Relaxed crystal structures

RbLi2Sb (Pmmn), relaxed in r2SCAN+rVV10:
{"group": "Pmmn", "origin": 2, "cell": {"a": 4.773, "b": 7.313, "c": 6.666}, "sites": [["Rb", "2a", 0.25, 0.25, 0.1074], ["Li", "4e", 0.25, 0.0587, 0.5922], ["Sb", "2b", 0.25, 0.75, 0.3447]]}
